Relaxed structures from a DFT study of Pt on Ge's site in Ge (Fd-3m)

They can include metastable forms and reference structures, such as a clean host or a free molecule. Learned potentials proposed many of the starting structures, and made any amorphous part.

A periodic cell (Ge215Pt, charge -1, net moment 1 μB), relaxed in HSE06:
216
Lattice="-16.9712 0.0001 0 -0.0001 16.9732 0 0 0 -16.9735" pbc="T T T"
Ge -2.208 9.107 -16.452
Ge -16.178 12.109 -16.452
Ge -16.263 0.709 -16.265
Ge -10.589 0.726 -16.261
Ge -4.948 0.705 -16.265
Ge -13.438 3.537 -16.265
Ge -7.798 3.517 -16.261
Ge -2.123 3.534 -16.265
Ge -5.023 6.292 -16.25
Ge -16.269 6.365 -16.262
Ge -10.609 6.367 -16.265
Ge -13.437 9.198 -16.262
Ge -7.781 9.192 -16.265
Ge -10.606 12.024 -16.265
Ge -4.95 12.018 -16.262
Ge -7.778 14.849 -16.265
Ge -13.364 14.923 -16.25
Ge -2.118 14.851 -16.262
Ge -14.857 4.949 -14.85
Ge -12.021 7.785 -14.85
Ge -0.759 7.804 -14.921
Ge -3.511 10.557 -14.921
Ge -14.875 10.659 -14.921
Ge -6.366 13.43 -14.85
Ge -0.657 13.412 -14.921
Ge -3.53 16.267 -14.85
Ge -12.022 2.125 -14.849
Ge -6.364 2.118 -14.849
Ge -0.708 2.121 -14.849
Ge -3.544 4.939 -14.846
Ge -9.197 4.951 -14.849
Ge -6.375 7.772 -14.846
Ge -9.193 10.608 -14.849
Ge -12.011 13.444 -14.846
Ge -14.843 16.276 -14.846
Ge -9.19 16.265 -14.849
Ge -2.121 6.373 -13.455
Ge -16.287 9.216 -13.513
Ge -4.942 9.194 -13.455
Ge -13.444 12.022 -13.455
Ge -2.1 12 -13.514
Ge -16.265 14.843 -13.455
Ge -13.436 0.716 -13.428
Ge -7.774 0.702 -13.434
Ge -2.12 0.707 -13.431
Ge -16.266 3.536 -13.431
Ge -10.612 3.541 -13.434
Ge -4.95 3.527 -13.428
Ge -13.442 6.37 -13.443
Ge -7.787 6.365 -13.428
Ge -10.607 9.195 -13.431
Ge -7.779 12.02 -13.431
Ge -4.945 14.845 -13.443
Ge -10.599 14.851 -13.428
Ge -14.875 7.804 -12.067
Ge -0.708 10.608 -12.054
Ge -3.511 13.412 -12.067
Ge -14.852 2.126 -12.013
Ge -9.193 2.121 -12.025
Ge -3.535 2.117 -12.013
Ge -12.029 4.957 -12.022
Ge -6.365 4.95 -12.02
Ge -0.715 4.956 -12.028
Ge -9.197 7.781 -12.013
Ge -3.536 7.779 -12.033
Ge -12.027 10.615 -12.028
Ge -6.359 10.601 -12.028
Ge -14.85 13.437 -12.033
Ge -9.189 13.435 -12.013
Ge -12.022 16.266 -12.02
Ge -6.358 16.259 -12.022
Ge -0.701 16.26 -12.028
Ge -16.265 0.704 -10.603
Ge -10.606 0.708 -10.608
Ge -4.947 0.698 -10.602
Ge -13.439 3.545 -10.602
Ge -7.78 3.535 -10.608
Ge -2.122 3.539 -10.603
Ge -16.269 6.383 -10.627
Ge -10.616 6.368 -10.602
Ge -4.947 6.368 -10.609
Ge -13.454 9.198 -10.627
Ge -7.776 9.194 -10.603
Ge -2.117 9.198 -10.623
Ge -16.269 12.018 -10.623
Ge -10.611 12.022 -10.603
Ge -4.932 12.017 -10.627
Ge -13.439 14.848 -10.609
Ge -7.77 14.848 -10.602
Ge -2.117 14.833 -10.627
Ge -12.022 2.124 -9.195
Ge -6.364 2.119 -9.194
Ge -0.708 2.121 -9.188
Ge -14.858 4.969 -9.201
Ge -9.196 4.951 -9.195
Ge -3.534 4.957 -9.189
Ge -12.041 7.787 -9.201
Ge -6.358 7.781 -9.189
Ge -0.709 7.788 -9.196
Ge -14.859 10.609 -9.196
Ge -9.193 10.608 -9.188
Ge -3.527 10.607 -9.196
Ge -12.028 13.435 -9.189
Ge -6.346 13.429 -9.201
Ge -0.707 13.428 -9.196
Ge -3.528 16.247 -9.201
Ge -14.853 16.259 -9.189
Ge -9.19 16.265 -9.195
Ge -13.436 0.708 -7.782
Ge -7.777 0.705 -7.778
Ge -2.119 0.69 -7.782
Ge -10.609 3.538 -7.778
Ge -4.95 3.535 -7.782
Ge -16.268 3.552 -7.782
Ge -13.448 6.377 -7.773
Ge -7.78 6.365 -7.782
Ge -2.12 6.375 -7.773
Ge -16.271 9.2 -7.77
Ge -10.624 9.197 -7.782
Ge -4.94 9.195 -7.773
Ge -13.447 12.021 -7.773
Ge -7.763 12.019 -7.782
Ge -2.115 12.016 -7.77
Ge -16.266 14.841 -7.773
Ge -4.938 14.839 -7.773
Ge -10.607 14.851 -7.782
Ge -14.852 2.131 -6.376
Ge -9.193 2.121 -6.364
Ge -3.535 2.112 -6.376
Ge -6.365 4.95 -6.367
Ge -12.028 4.956 -6.369
Ge -0.707 4.964 -6.354
Ge -9.203 7.781 -6.376
Ge -12.036 10.608 -6.353
Ge -6.351 10.608 -6.354
Ge -9.184 13.435 -6.376
Ge -12.022 16.266 -6.367
Ge -6.359 16.26 -6.369
Ge -0.708 16.251 -6.353
Ge -14.86 7.789 -6.346
Ge -3.525 7.79 -6.345
Ge -0.708 10.608 -6.338
Ge -14.861 13.426 -6.345
Ge -3.526 13.427 -6.346
Ge -16.263 0.715 -4.962
Ge -10.608 0.707 -4.95
Ge -4.946 0.702 -4.955
Ge -13.44 3.541 -4.955
Ge -7.779 3.536 -4.95
Ge -2.123 3.528 -4.962
Ge -10.613 6.369 -4.955
Ge -4.951 6.364 -4.951
Ge -7.787 9.192 -4.962
Ge -10.6 12.024 -4.962
Ge -7.774 14.847 -4.955
Ge -13.435 14.852 -4.951
Ge -16.278 6.387 -4.919
Ge -13.458 9.207 -4.919
Ge -2.117 9.199 -4.907
Ge -16.27 12.017 -4.907
Ge -4.928 12.008 -4.919
Ge -2.108 14.829 -4.919
Ge -12.024 2.128 -3.54
Ge -6.363 2.115 -3.54
Ge -0.708 2.121 -3.541
Ge -3.538 4.936 -3.547
Ge -14.853 4.954 -3.535
Ge -9.199 4.952 -3.54
Ge -12.025 7.782 -3.535
Ge -6.379 7.777 -3.547
Ge -0.696 7.816 -3.464
Ge -14.887 10.596 -3.464
Ge -9.193 10.608 -3.541
Ge -3.499 10.62 -3.464
Ge -12.008 13.439 -3.547
Ge -6.361 13.434 -3.535
Ge -0.72 13.4 -3.464
Ge -14.849 16.28 -3.547
Ge -9.187 16.264 -3.54
Ge -3.534 16.262 -3.535
Ge -13.433 0.714 -2.124
Ge -7.78 0.708 -2.123
Ge -2.118 0.706 -2.122
Ge -16.268 3.537 -2.122
Ge -10.607 3.535 -2.123
Ge -4.954 3.529 -2.124
Ge -13.427 6.356 -2.122
Ge -7.786 6.361 -2.124
Ge -2.14 6.351 -2.127
Ge -10.609 9.197 -2.122
Ge -4.964 9.175 -2.127
Ge -13.423 12.041 -2.127
Ge -7.778 12.019 -2.122
Ge -16.246 14.865 -2.127
Ge -10.6 14.854 -2.124
Ge -4.959 14.86 -2.122
Ge -16.311 9.24 -1.964
Ge -2.075 11.976 -1.964
Ge -14.851 2.124 -0.708
Ge -9.193 2.121 -0.71
Ge -3.535 2.119 -0.708
Ge -12.017 4.946 -0.704
Ge -6.405 4.91 -0.713
Ge -0.712 4.952 -0.708
Ge -3.654 7.661 -0.72
Ge -14.834 7.763 -0.696
Ge -9.196 7.78 -0.708
Ge -12.023 10.612 -0.708
Ge -6.363 10.603 -0.708
Ge -9.191 13.436 -0.708
Ge -3.552 13.453 -0.696
Ge -14.732 13.555 -0.72
Ge -11.981 16.306 -0.713
Ge -6.369 16.27 -0.704
Ge -0.703 16.264 -0.708
Pt -0.708 10.608 -0.543

A periodic cell (Ge215Pt, charge +1, net moment 1 μB), relaxed in HSE06:
216
Lattice="-16.9712 0.0001 0 -0.0001 16.9732 0 0 0 -16.9735" pbc="T T T"
Ge -16.265 0.707 -16.268
Ge -10.613 0.702 -16.267
Ge -4.948 0.706 -16.268
Ge -13.437 3.538 -16.268
Ge -7.773 3.542 -16.267
Ge -2.12 3.537 -16.268
Ge -16.268 6.373 -16.268
Ge -10.609 6.367 -16.268
Ge -4.928 6.387 -16.262
Ge -13.443 9.197 -16.268
Ge -7.778 9.195 -16.268
Ge -10.608 12.022 -16.268
Ge -4.943 12.019 -16.268
Ge -13.457 14.83 -16.262
Ge -7.777 14.85 -16.268
Ge -2.118 14.845 -16.268
Ge -2.069 9.246 -16.221
Ge -16.317 11.97 -16.223
Ge -12.021 2.123 -14.855
Ge -6.365 2.121 -14.854
Ge -0.707 2.122 -14.854
Ge -14.848 4.955 -14.854
Ge -9.194 4.95 -14.855
Ge -3.532 4.952 -14.854
Ge -12.025 7.778 -14.854
Ge -6.363 7.783 -14.854
Ge -9.193 10.609 -14.855
Ge -12.023 13.434 -14.854
Ge -6.36 13.439 -14.854
Ge -14.854 16.264 -14.854
Ge -9.192 16.266 -14.855
Ge -3.538 16.262 -14.854
Ge -0.689 7.774 -14.826
Ge -14.845 10.59 -14.827
Ge -3.542 10.626 -14.826
Ge -0.726 13.442 -14.827
Ge -13.434 0.707 -13.44
Ge -7.78 0.709 -13.438
Ge -2.121 0.705 -13.443
Ge -16.265 3.539 -13.443
Ge -10.606 3.535 -13.438
Ge -4.952 3.536 -13.44
Ge -13.435 6.365 -13.437
Ge -7.778 6.363 -13.44
Ge -2.132 6.359 -13.425
Ge -16.257 9.186 -13.41
Ge -10.609 9.195 -13.443
Ge -4.956 9.184 -13.425
Ge -13.43 12.033 -13.426
Ge -7.776 12.022 -13.443
Ge -2.129 12.03 -13.41
Ge -16.254 14.857 -13.426
Ge -10.607 14.854 -13.44
Ge -4.95 14.852 -13.437
Ge -14.85 2.123 -12.029
Ge -9.193 2.122 -12.023
Ge -3.536 2.12 -12.028
Ge -12.02 4.949 -12.024
Ge -6.365 4.95 -12.025
Ge -0.701 4.947 -12.02
Ge -14.84 7.769 -12.006
Ge -9.194 7.78 -12.029
Ge -3.537 7.778 -12.014
Ge -12.018 10.602 -12.02
Ge -6.368 10.614 -12.02
Ge -0.707 10.608 -12.012
Ge -14.849 13.438 -12.014
Ge -9.191 13.437 -12.029
Ge -3.546 13.448 -12.006
Ge -12.02 16.267 -12.025
Ge -6.366 16.268 -12.024
Ge -0.713 16.269 -12.02
Ge -16.262 0.711 -10.611
Ge -10.607 0.708 -10.608
Ge -4.951 0.709 -10.611
Ge -13.435 3.534 -10.611
Ge -7.779 3.536 -10.608
Ge -2.124 3.532 -10.611
Ge -16.263 6.359 -10.602
Ge -10.605 6.364 -10.611
Ge -4.955 6.36 -10.605
Ge -13.43 9.193 -10.602
Ge -7.783 9.192 -10.611
Ge -2.122 9.193 -10.603
Ge -16.263 12.024 -10.603
Ge -10.603 12.025 -10.611
Ge -4.956 12.024 -10.602
Ge -13.431 14.857 -10.605
Ge -7.781 14.853 -10.611
Ge -2.122 14.858 -10.602
Ge -12.021 2.122 -9.194
Ge -6.364 2.122 -9.194
Ge -0.707 2.122 -9.194
Ge -14.848 4.944 -9.191
Ge -3.538 4.944 -9.196
Ge -9.193 4.951 -9.194
Ge -12.015 7.778 -9.191
Ge -6.371 7.778 -9.196
Ge -0.707 7.776 -9.194
Ge -14.847 10.609 -9.194
Ge -9.193 10.608 -9.194
Ge -3.539 10.608 -9.194
Ge -12.015 13.439 -9.197
Ge -6.371 13.439 -9.191
Ge -0.707 13.441 -9.194
Ge -14.848 16.273 -9.197
Ge -9.193 16.266 -9.194
Ge -3.538 16.272 -9.191
Ge -13.435 0.71 -7.777
Ge -7.779 0.708 -7.78
Ge -2.124 0.711 -7.777
Ge -16.262 3.533 -7.777
Ge -10.607 3.536 -7.78
Ge -4.951 3.534 -7.777
Ge -13.431 6.36 -7.782
Ge -7.781 6.364 -7.777
Ge -2.122 6.359 -7.786
Ge -16.263 9.193 -7.785
Ge -10.603 9.192 -7.777
Ge -4.956 9.193 -7.786
Ge -13.43 12.024 -7.786
Ge -7.782 12.025 -7.777
Ge -2.123 12.024 -7.785
Ge -16.264 14.858 -7.786
Ge -10.605 14.853 -7.777
Ge -4.955 14.857 -7.782
Ge -14.85 2.12 -6.359
Ge -9.193 2.122 -6.365
Ge -3.536 2.124 -6.359
Ge -12.02 4.95 -6.362
Ge -6.366 4.949 -6.364
Ge -0.713 4.948 -6.367
Ge -14.849 7.779 -6.374
Ge -9.191 7.78 -6.359
Ge -3.546 7.769 -6.382
Ge -12.018 10.615 -6.368
Ge -6.367 10.603 -6.367
Ge -0.707 10.608 -6.376
Ge -14.84 13.448 -6.382
Ge -9.194 13.437 -6.359
Ge -3.537 13.438 -6.374
Ge -12.02 16.268 -6.364
Ge -6.365 16.267 -6.362
Ge -0.701 16.27 -6.368
Ge -16.254 6.359 -4.962
Ge -4.95 6.365 -4.951
Ge -13.429 9.184 -4.963
Ge -2.129 9.187 -4.978
Ge -16.257 12.031 -4.978
Ge -4.956 12.033 -4.962
Ge -13.436 14.852 -4.951
Ge -2.132 14.858 -4.963
Ge -16.265 0.705 -4.945
Ge -10.606 0.709 -4.949
Ge -4.952 0.707 -4.947
Ge -13.434 3.536 -4.948
Ge -7.78 3.535 -4.949
Ge -2.12 3.539 -4.945
Ge -10.607 6.363 -4.947
Ge -7.776 9.195 -4.945
Ge -10.609 12.022 -4.945
Ge -7.779 14.854 -4.948
Ge -0.725 7.775 -3.561
Ge -14.844 10.627 -3.562
Ge -3.541 10.59 -3.561
Ge -0.689 13.443 -3.562
Ge -12.021 2.121 -3.533
Ge -6.364 2.123 -3.533
Ge -0.707 2.122 -3.533
Ge -14.853 4.952 -3.534
Ge -9.191 4.951 -3.533
Ge -3.537 4.955 -3.534
Ge -12.023 7.783 -3.534
Ge -6.36 7.778 -3.534
Ge -9.193 10.608 -3.533
Ge -12.025 13.439 -3.534
Ge -6.363 13.434 -3.534
Ge -14.848 16.262 -3.534
Ge -9.194 16.266 -3.533
Ge -3.532 16.264 -3.534
Ge -16.315 9.246 -2.166
Ge -2.069 11.972 -2.166
Ge -13.437 0.705 -2.119
Ge -7.773 0.702 -2.121
Ge -2.12 0.707 -2.12
Ge -16.265 3.537 -2.12
Ge -10.613 3.542 -2.121
Ge -4.948 3.539 -2.119
Ge -13.457 6.386 -2.126
Ge -7.776 6.367 -2.119
Ge -2.118 6.373 -2.119
Ge -10.608 9.195 -2.12
Ge -4.943 9.198 -2.119
Ge -13.443 12.019 -2.12
Ge -7.778 12.022 -2.12
Ge -16.268 14.845 -2.12
Ge -10.609 14.85 -2.119
Ge -4.929 14.831 -2.126
Ge -14.851 2.122 -0.707
Ge -9.193 2.122 -0.707
Ge -3.535 2.122 -0.707
Ge -12.034 4.964 -0.705
Ge -6.351 4.964 -0.708
Ge -0.707 4.954 -0.707
Ge -14.893 7.823 -0.709
Ge -9.193 7.78 -0.707
Ge -3.492 7.824 -0.705
Ge -12.025 10.608 -0.707
Ge -6.361 10.609 -0.707
Pt -0.709 10.607 -0.708
Ge -14.894 13.393 -0.706
Ge -9.193 13.437 -0.707
Ge -3.492 13.394 -0.709
Ge -12.035 16.253 -0.709
Ge -6.351 16.253 -0.706
Ge -0.707 16.263 -0.707

A periodic cell (Ge215Pt), relaxed in HSE06:
216
Lattice="-16.9712 0.0001 0 -0.0001 16.9732 0 0 0 -16.9735" pbc="T T T"
Ge -2.239 9.302 -16.373
Ge -16.147 11.916 -16.372
Ge -16.268 0.701 -16.268
Ge -10.61 0.72 -16.263
Ge -4.937 0.7 -16.267
Ge -13.448 3.544 -16.267
Ge -7.775 3.524 -16.263
Ge -2.117 3.543 -16.268
Ge -4.978 6.35 -16.258
Ge -16.269 6.398 -16.276
Ge -10.595 6.351 -16.263
Ge -7.787 9.191 -16.263
Ge -10.598 12.026 -16.263
Ge -2.116 14.819 -16.276
Ge -13.407 14.867 -16.258
Ge -7.791 14.866 -16.263
Ge -13.387 9.178 -16.249
Ge -4.999 12.039 -16.249
Ge -0.738 7.879 -14.95
Ge -12.036 2.126 -14.851
Ge -6.35 2.118 -14.851
Ge -0.707 2.122 -14.854
Ge -14.863 4.968 -14.856
Ge -3.533 4.959 -14.856
Ge -0.676 13.339 -14.95
Ge -3.523 16.249 -14.856
Ge -14.852 16.258 -14.856
Ge -9.187 4.937 -14.847
Ge -11.99 7.763 -14.835
Ge -6.38 7.774 -14.845
Ge -14.79 10.596 -14.838
Ge -9.193 10.608 -14.844
Ge -3.596 10.621 -14.838
Ge -12.006 13.443 -14.845
Ge -6.396 13.454 -14.835
Ge -9.199 16.28 -14.847
Ge -2.116 6.414 -13.485
Ge -16.269 9.205 -13.469
Ge -2.116 12.013 -13.469
Ge -16.27 14.804 -13.485
Ge -13.445 0.705 -13.435
Ge -7.772 0.712 -13.435
Ge -2.118 0.7 -13.442
Ge -16.268 3.544 -13.442
Ge -10.613 3.532 -13.435
Ge -4.94 3.538 -13.435
Ge -13.436 6.366 -13.438
Ge -7.784 6.357 -13.428
Ge -10.595 9.191 -13.422
Ge -4.978 9.186 -13.421
Ge -13.407 12.031 -13.421
Ge -7.791 12.026 -13.422
Ge -10.602 14.86 -13.428
Ge -4.949 14.851 -13.438
Ge -14.856 2.125 -12.023
Ge -9.193 2.122 -12.023
Ge -3.529 2.119 -12.023
Ge -12.026 4.949 -12.021
Ge -6.358 4.948 -12.02
Ge -0.712 4.977 -12.049
Ge -14.863 7.784 -12.04
Ge -9.187 7.775 -12.008
Ge -3.533 7.785 -12.03
Ge -12.011 10.604 -12.01
Ge -6.374 10.613 -12.01
Ge -0.707 10.608 -12.038
Ge -14.852 13.432 -12.03
Ge -9.199 13.442 -12.008
Ge -3.523 13.433 -12.04
Ge -0.702 16.24 -12.048
Ge -12.027 16.269 -12.02
Ge -6.36 16.268 -12.021
Ge -16.268 0.697 -10.618
Ge -10.607 0.707 -10.608
Ge -4.946 0.709 -10.606
Ge -13.439 3.535 -10.606
Ge -7.778 3.536 -10.608
Ge -2.118 3.547 -10.618
Ge -16.268 6.37 -10.615
Ge -10.614 6.364 -10.603
Ge -4.94 6.364 -10.61
Ge -13.448 9.195 -10.615
Ge -7.775 9.191 -10.596
Ge -2.117 9.197 -10.614
Ge -16.268 12.02 -10.614
Ge -10.611 12.026 -10.595
Ge -4.937 12.022 -10.615
Ge -2.118 14.847 -10.615
Ge -13.445 14.853 -10.61
Ge -7.772 14.853 -10.603
Ge -12.022 2.122 -9.193
Ge -6.364 2.122 -9.193
Ge -0.707 2.122 -9.193
Ge -14.856 4.952 -9.196
Ge -9.193 4.951 -9.193
Ge -3.529 4.952 -9.19
Ge -12.036 7.78 -9.197
Ge -6.35 7.78 -9.189
Ge -0.707 7.782 -9.193
Ge -14.857 10.609 -9.193
Ge -9.193 10.609 -9.193
Ge -3.528 10.608 -9.193
Ge -12.036 13.437 -9.189
Ge -6.35 13.437 -9.197
Ge -0.707 13.434 -9.193
Ge -14.857 16.266 -9.19
Ge -9.193 16.266 -9.193
Ge -3.529 16.265 -9.196
Ge -13.439 0.709 -7.781
Ge -7.778 0.707 -7.779
Ge -2.118 0.697 -7.768
Ge -16.268 3.547 -7.768
Ge -10.607 3.536 -7.779
Ge -4.946 3.535 -7.781
Ge -13.445 6.364 -7.777
Ge -7.772 6.364 -7.783
Ge -2.118 6.37 -7.772
Ge -16.268 9.197 -7.772
Ge -10.61 9.191 -7.791
Ge -4.937 9.195 -7.772
Ge -13.448 12.022 -7.772
Ge -7.775 12.026 -7.791
Ge -2.117 12.02 -7.772
Ge -16.268 14.847 -7.772
Ge -10.614 14.853 -7.783
Ge -4.94 14.853 -7.777
Ge -14.856 2.119 -6.363
Ge -9.193 2.122 -6.364
Ge -3.529 2.125 -6.364
Ge -12.027 4.949 -6.367
Ge -6.36 4.949 -6.366
Ge -14.853 7.785 -6.356
Ge -9.199 7.775 -6.378
Ge -12.011 10.613 -6.376
Ge -6.375 10.604 -6.376
Ge -9.187 13.442 -6.378
Ge -3.533 13.432 -6.356
Ge -12.026 16.268 -6.366
Ge -6.358 16.268 -6.367
Ge -0.702 4.977 -6.338
Ge -3.523 7.784 -6.347
Ge -0.707 10.608 -6.349
Ge -14.863 13.433 -6.347
Ge -0.712 16.24 -6.338
Ge -10.613 0.712 -4.951
Ge -4.94 0.705 -4.951
Ge -13.445 3.538 -4.951
Ge -7.772 3.532 -4.951
Ge -10.602 6.357 -4.958
Ge -13.407 9.186 -4.965
Ge -7.791 9.191 -4.964
Ge -10.595 12.026 -4.964
Ge -4.978 12.031 -4.965
Ge -7.784 14.86 -4.958
Ge -16.268 0.7 -4.945
Ge -2.118 3.543 -4.945
Ge -16.27 6.413 -4.902
Ge -4.949 6.366 -4.949
Ge -2.116 9.204 -4.917
Ge -16.269 12.013 -4.917
Ge -2.116 14.803 -4.901
Ge -13.436 14.851 -4.949
Ge -6.396 7.763 -3.552
Ge -11.99 13.454 -3.552
Ge -12.036 2.118 -3.536
Ge -6.35 2.126 -3.536
Ge -0.707 2.122 -3.532
Ge -9.199 4.937 -3.54
Ge -14.852 4.959 -3.53
Ge -3.523 4.968 -3.531
Ge -12.006 7.774 -3.541
Ge -14.79 10.621 -3.548
Ge -9.193 10.609 -3.542
Ge -3.596 10.596 -3.548
Ge -6.38 13.443 -3.541
Ge -14.863 16.249 -3.531
Ge -9.187 16.28 -3.54
Ge -3.533 16.258 -3.53
Ge -0.676 7.878 -3.437
Ge -0.738 13.339 -3.437
Ge -13.448 0.7 -2.12
Ge -7.775 0.72 -2.124
Ge -2.117 0.701 -2.118
Ge -16.268 3.543 -2.118
Ge -10.611 3.524 -2.124
Ge -4.937 3.543 -2.12
Ge -13.407 6.35 -2.129
Ge -7.791 6.351 -2.124
Ge -2.116 6.398 -2.111
Ge -10.598 9.191 -2.124
Ge -4.999 9.177 -2.137
Ge -13.387 12.04 -2.137
Ge -7.787 12.026 -2.124
Ge -16.269 14.819 -2.11
Ge -10.595 14.866 -2.124
Ge -4.978 14.867 -2.129
Ge -16.147 9.301 -2.014
Ge -2.239 11.916 -2.014
Ge -14.857 2.122 -0.706
Ge -9.193 2.122 -0.707
Ge -3.528 2.122 -0.706
Ge -12.011 4.939 -0.702
Ge -6.375 4.939 -0.712
Ge -0.707 4.967 -0.707
Ge -14.79 7.767 -0.694
Ge -9.193 7.773 -0.706
Ge -3.596 7.767 -0.719
Ge -12.004 10.609 -0.706
Ge -6.382 10.608 -0.706
Pt -0.707 10.609 -0.707
Ge -9.193 13.444 -0.706
Ge -14.79 13.45 -0.719
Ge -3.596 13.45 -0.694
Ge -12.011 16.278 -0.712
Ge -6.375 16.278 -0.702
Ge -0.707 16.25 -0.706
